Relaxed crystal structures

PrAsO4 (I41/amd), relaxed in r2SCAN:
{"group": "I4_1/amd", "origin": 2, "cell": {"a": 7.345, "c": 6.501}, "sites": [["Pr", "4a", 0, 0.75, 0.125], ["As", "4b", 0, 0.25, 0.375], ["O", "16h", 0, 0.0728, 0.2092]]}
